Relaxed crystal structures

Na2Te2O7 (Imma), relaxed in r2SCAN+rVV10:
{"group": "Imma", "cell": {"a": 7.232, "b": 10.094, "c": 7.423}, "sites": [["Na", "4a", 0, 0, 0], ["Na", "4c", 0.25, 0.25, 0.25], ["Te", "4b", 0, 0, 0.5], ["Te", "4d", 0.25, 0.25, 0.75], ["O", "4e", 0, 0.25, 0.8414], ["O", "8h", 0, 0.0814, 0.2802], ["O", "16j", 0.2073, 0.1207, 0.5681]]}

Tl2Mo2O7 (P-1), relaxed in r2SCAN+rVV10:
{"group": "P-1", "cell": {"a": 7.217, "b": 7.274, "c": 7.625, "alpha": 81.16, "beta": 115.37, "gamma": 96.6}, "sites": [["Tl", "2i", 0.2556, -0.1123, 0.593], ["Tl", "2i", 0.282, 0.3821, 0.8526], ["Mo", "2i", 0.1906, 0.873, 0.083], ["Mo", "2i", 0.2373, 0.4113, 0.3176], ["O", "2i", 0.0811, 0.0538, 0.8808], ["O", "2i", 0.3564, 0.7745, 1.0175], ["O", "2i", 0.3523, 0.9987, 0.2738], ["O", "2i", 0.165, 0.6528, 0.2791], ["O", "2i", 0.9374, 0.688, 0.8931], ["O", "2i", 0.4869, 0.4018, 0.3391], ["O", "2i", 0.2007, 0.2828, 0.5153]]}

Pb2V2O7 (P-1), relaxed in r2SCAN+rVV10:
{"group": "P-1", "cell": {"a": 6.643, "b": 7.003, "c": 7.044, "alpha": 82.13, "beta": 112.59, "gamma": 94.99}, "sites": [["Pb", "2i", 0.2823, 0.8841, 0.5894], ["Pb", "2i", 0.2588, 0.3674, 0.8462], ["V", "2i", 0.2001, 0.8661, 0.0731], ["V", "2i", 0.2305, 0.3998, 0.3129], ["O", "2i", 0.1039, 0.0555, 0.8788], ["O", "2i", 0.3905, 0.7803, 0.0111], ["O", "2i", 0.3566, 0.9827, 0.288], ["O", "2i", 0.17, 0.6409, 0.2995], ["O", "2i", 0.9661, 0.6877, 0.8966], ["O", "2i", 0.4752, 0.3879, 0.2915], ["O", "2i", 0.2136, 0.2642, 0.5279]]}

Pb2V2O7 (P21/c), relaxed in r2SCAN+rVV10:
{"group": "P2_1/c", "cell": {"a": 7.053, "b": 7.092, "c": 13.36, "beta": 106.15}, "sites": [["Pb", "4e", 0.1661, 0.3149, 0.843], ["Pb", "4e", 0.4502, 0.0933, 0.134], ["V", "4e", 0.7055, 0.4402, 0.8922], ["V", "4e", 0.8864, 0.1772, 0.085], ["O", "4e", 0.7752, 0.5255, 0.7921], ["O", "4e", 0.5021, 0.3024, 0.8408], ["O", "4e", 0.6508, 0.6201, 0.9623], ["O", "4e", 0.9058, 0.3005, 0.9709], ["O", "4e", 0.1026, 0.0821, 0.1539], ["O", "4e", 0.7152, 0, 0.0476], ["O", "4e", 0.7965, 0.3236, 0.1583]]}

Tl2Cr2O7 (C2/c), relaxed in r2SCAN+rVV10:
{"group": "C2/c", "cell": {"a": 12.865, "b": 7.305, "c": 7.535, "beta": 93.52}, "sites": [["Tl", "8f", 0.3578, 0.6431, 0.6465], ["Cr", "8f", 0.3952, 0.1689, 0.6384], ["O", "4e", 0.5, 0.0502, 0.75], ["O", "8f", 0.3178, 0.0231, 0.5409], ["O", "8f", 0.4397, 0.3117, 0.4978], ["O", "8f", 0.3341, 0.2877, 0.7806]]}

Tl2Mo2O7 (C2/c), relaxed in r2SCAN+rVV10:
{"group": "C2/c", "cell": {"a": 13.398, "b": 7.897, "c": 7.444, "beta": 91.33}, "sites": [["Tl", "8f", 0.3564, 0.6292, 0.5982], ["Mo", "8f", 0.3877, 0.1546, 0.5995], ["O", "4e", 0.5, 0.1143, 0.75], ["O", "8f", 0.3388, -0.0356, 0.5197], ["O", "8f", 0.4297, 0.2775, 0.4228], ["O", "8f", 0.297, 0.2709, 0.7092]]}

Tl2Cr2O7 (P-1), relaxed in r2SCAN+rVV10:
{"group": "P-1", "cell": {"a": 7.241, "b": 7.467, "c": 7.217, "alpha": 71.04, "beta": 72.47, "gamma": 89.08}, "sites": [["Tl", "2i", 0.5422, 0.7502, 0.6739], ["Tl", "2i", 1.1319, 0.7324, 0.2687], ["Cr", "2i", 0.3553, 0.2487, 0.8349], ["Cr", "2i", -0.0251, 0.2267, 0.2207], ["O", "2i", 0.4746, 0.0912, 0.7529], ["O", "2i", 0.2829, 0.3894, 0.653], ["O", "2i", 0.5018, 0.3677, 0.8921], ["O", "2i", 0.1553, 0.1337, 1.0564], ["O", "2i", 0.8399, 1.0518, 0.4061], ["O", "2i", 0.841, 0.3483, 0.0923], ["O", "2i", 0.0736, 0.3554, 0.3148]]}

Tl2Mo2O7 (P-1), relaxed in r2SCAN+rVV10:
{"group": "P-1", "cell": {"a": 7.747, "b": 7.794, "c": 7.41, "alpha": 60.42, "beta": 73.52, "gamma": 84.81}, "sites": [["Tl", "2i", 0.5488, 0.756, 0.6691], ["Tl", "2i", 0.1714, 0.731, 0.2414], ["Mo", "2i", 0.323, 0.2774, 0.8327], ["Mo", "2i", 0.9641, 0.2718, 0.2383], ["O", "2i", 0.4001, 0.0739, 0.8052], ["O", "2i", 0.2937, 0.449, 0.5817], ["O", "2i", 0.4952, 0.3565, 0.8911], ["O", "2i", 0.1091, 0.1627, 0.0712], ["O", "2i", 0.8169, 0.0821, 0.4539], ["O", "2i", 0.8233, 0.4495, 0.0967], ["O", "2i", 0.0765, 0.359, 0.3524]]}

Pb2V2O7 (C2/c), relaxed in r2SCAN+rVV10:
{"group": "C2/c", "cell": {"a": 12.623, "b": 7.029, "c": 7.179, "beta": 92.13}, "sites": [["Pb", "8f", 0.3552, 0.631, 0.62], ["V", "8f", 0.3934, 0.1664, 0.6211], ["O", "4e", 0.5, 0.0523, 0.75], ["O", "8f", 0.314, 0.0018, 0.5236], ["O", "8f", 0.4378, 0.3253, 0.4623], ["O", "8f", 0.3258, 0.3043, 0.7706]]}

Rb2Cr2O7 (C2/c), relaxed in r2SCAN+rVV10:
{"group": "C2/c", "cell": {"a": 13.134, "b": 7.46, "c": 7.627, "beta": 92.21}, "sites": [["Rb", "8f", 0.3554, 0.6475, 0.6512], ["Cr", "8f", 0.3986, 0.1696, 0.6399], ["O", "4e", 0.5, 0.0535, 0.75], ["O", "8f", 0.3208, 0.0271, 0.5516], ["O", "8f", 0.4437, 0.3023, 0.4954], ["O", "8f", 0.3414, 0.2895, 0.7814]]}

Tl2Mo2O7 (Cmce), relaxed in r2SCAN+rVV10:
{"group": "Cmce", "cell": {"a": 7.246, "b": 13.736, "c": 15.432}, "sites": [["Tl", "8d", 0.2742, 0, 0], ["Tl", "8f", 0, 0.3158, 0.3259], ["Mo", "8e", 0.25, 0.0711, 0.25], ["Mo", "8f", 0, 0.2192, 0.0909], ["O", "8f", 0, 0.1027, 0.2809], ["O", "8f", 0, 0.3388, 0.0557], ["O", "8f", 0, 0.1404, -0.0003], ["O", "16g", 0.1992, 0.1969, 0.1568], ["O", "16g", 0.1974, -0.008, 0.1669]]}
